Relaxed structures: amorphous SiO2/HfO2 with an oxide layer of 75% Nd and 25% Ga

Each slab has the added oxide between SiO2 below and HfO2 above. Learned potentials melted, quenched and relaxed it. DFT then relaxed only its middle, for up to 12 steps.

A slab (Ga2Hf24Nd6O108Si24), relaxed in r2SCAN:
164
Lattice="10.5 0 0 0 10.5 0 0 0 29" pbc="T T F"
O 0.847 8.879 5.091
O 0.932 1.259 5.307
O 0.265 6.257 5.418
O 2.784 7.264 5.434
Si 1.23 7.497 5.861
Si 0.783 10.255 5.942
O 1.045 3.868 6.012
O 5.348 8.243 6.043
O 8.918 4.305 6.08
O 4.71 5.647 6.171
Si 10.377 4.962 6.325
Si 4.135 7.156 6.29
Si 1.398 2.364 6.436
O 9.794 10.191 6.539
O 8.168 1.87 6.662
O 2.973 2.084 6.737
O 4.761 0.127 6.828
O 6.418 3.913 6.858
Si 7.937 3.423 7.035
O 7.31 9.97 7.043
O 2.071 10.156 6.961
Si 5.804 9.42 7.112
Si 8.584 0.428 7.286
Si 3.33 0.616 7.367
Si 5.347 4.935 7.487
O 1.03 7.616 7.491
O 0.608 2.029 7.817
O 3.703 7.353 7.849
O 10.328 5.417 7.887
O 4.253 4.157 8.396
O 5.888 6.121 8.509
O 8.192 3.64 8.609
O 5.713 8.797 8.615
Si 0.256 6.779 8.656
O 9.165 0.664 8.807
Si 4.938 7.411 8.906
O 3.46 0.611 8.974
Si 10.387 1.685 9.228
O 9.664 7.845 9.35
O 6.173 2.94 9.81
Si 4.745 3.661 9.916
Si 7.885 3.063 10.125
O 1.15 1.217 10.172
O 9.781 2.8 10.208
O 0.685 6.288 10.202
Si 2.768 1.315 10.252
O 4.099 7.225 10.255
O 3.416 2.799 10.396
Si 10.016 7.307 10.871
O 7.855 1.725 11.128
O 8.072 4.335 11.108
O 4.984 4.817 11.063
O 4.831 9.294 11.466
O 8.667 6.777 11.598
O 2.972 0.577 11.684
Si 4.106 7.881 11.703
O 0.225 8.171 12.027
O 5.361 1.355 12.125
Si 4.38 0.074 12.313
Si 8.322 5.346 12.314
Si 7.027 1.185 12.386
Si 5.332 5.375 12.544
O 2.723 7.981 12.499
Nd 0.221 3.087 12.552
O 5.096 7.005 12.631
O 7.286 10.147 12.657
O 6.885 5.429 13.037
Si 1.27 7.887 13.244
O 9.558 4.93 13.288
O 4.401 4.604 13.579
O 7.126 2.189 13.668
O 4.313 10.208 13.866
O 1.966 3.427 14.033
O 1.242 6.497 14.095
Nd 6.994 8.483 14.125
O 1.11 9.104 14.304
O 10.072 2.111 14.443
Nd 4.809 2.35 14.424
O 9.04 7.593 14.642
Nd 2.976 5.303 15.264
O 5.821 6.78 15.348
O 8.245 10.044 15.369
O 8.004 5.047 15.484
Hf 9.823 5.883 15.466
O 2.979 1.563 15.551
Hf 1.165 2.386 15.637
Hf 9.972 9.18 15.704
Nd 2.965 9.899 15.698
Nd 7.991 1.802 15.768
O 5.572 4.108 15.938
O 5.773 0.936 16.007
Si 6.522 5.486 15.992
O 0.782 4.46 16.146
O 0.709 0.309 16.237
O 0.284 7.451 16.48
O 3.783 5.254 17.539
O 6.665 5.662 17.631
O 4.188 9.719 17.62
O 1.362 2.423 17.702
O 9.395 5.607 17.68
O 9.434 2.204 17.753
O 6.798 2.478 17.817
O 9.504 9.434 17.776
Hf 5.458 0.806 18.003
O 4.194 2.363 18.216
Hf 5.487 4.034 18.189
Hf 0.438 0.599 18.312
Hf 0.437 4.218 18.301
Ga 0.355 7.645 18.322
O 1.514 9.111 18.378
O 1.319 6.11 18.622
O 7.172 0.379 19.07
Hf 8.105 5.872 19.243
O 7.191 7.667 19.302
Hf 8.206 2.362 19.356
Hf 3.129 5.739 19.389
Hf 8.292 9.246 19.435
Hf 3.244 9.459 19.411
O 2.01 0.745 19.56
Ga 2.889 2.381 19.575
O 1.944 3.966 19.646
O 7.098 4.133 19.606
O 9.62 4.005 19.818
O 3.935 7.582 19.781
O 9.721 7.579 19.798
O 4.577 0.418 19.909
O 9.633 0.613 19.883
O 4.502 4.304 19.921
O 3.235 2.341 21.512
O 8.482 2.339 21.508
O 3.23 5.833 21.514
O 8.479 5.833 21.515
O 3.233 9.332 21.515
O 8.482 9.33 21.513
O 0.508 2.335 21.708
O 5.759 2.334 21.704
O 0.505 5.834 21.717
O 5.757 5.833 21.711
O 0.508 9.332 21.711
O 5.758 9.333 21.708
Hf 4.646 0.584 21.997
Hf 9.896 0.584 21.995
Hf 4.642 4.083 21.996
Hf 9.892 4.084 22.001
Hf 4.643 7.581 21.998
Hf 9.893 7.583 22.004
Hf 1.98 2.334 23.096
Hf 7.23 2.334 23.092
Hf 1.979 5.832 23.1
Hf 7.228 5.832 23.099
Hf 1.979 9.332 23.099
Hf 7.228 9.332 23.096
O 0.833 0.585 23.522
O 3.273 0.586 23.467
O 6.082 0.586 23.521
O 8.521 0.586 23.462
O 0.83 4.082 23.527
O 3.271 4.083 23.47
O 6.08 4.082 23.521
O 8.521 4.082 23.472
O 0.83 7.586 23.531
O 3.27 7.583 23.469
O 6.08 7.584 23.524
O 8.52 7.583 23.474
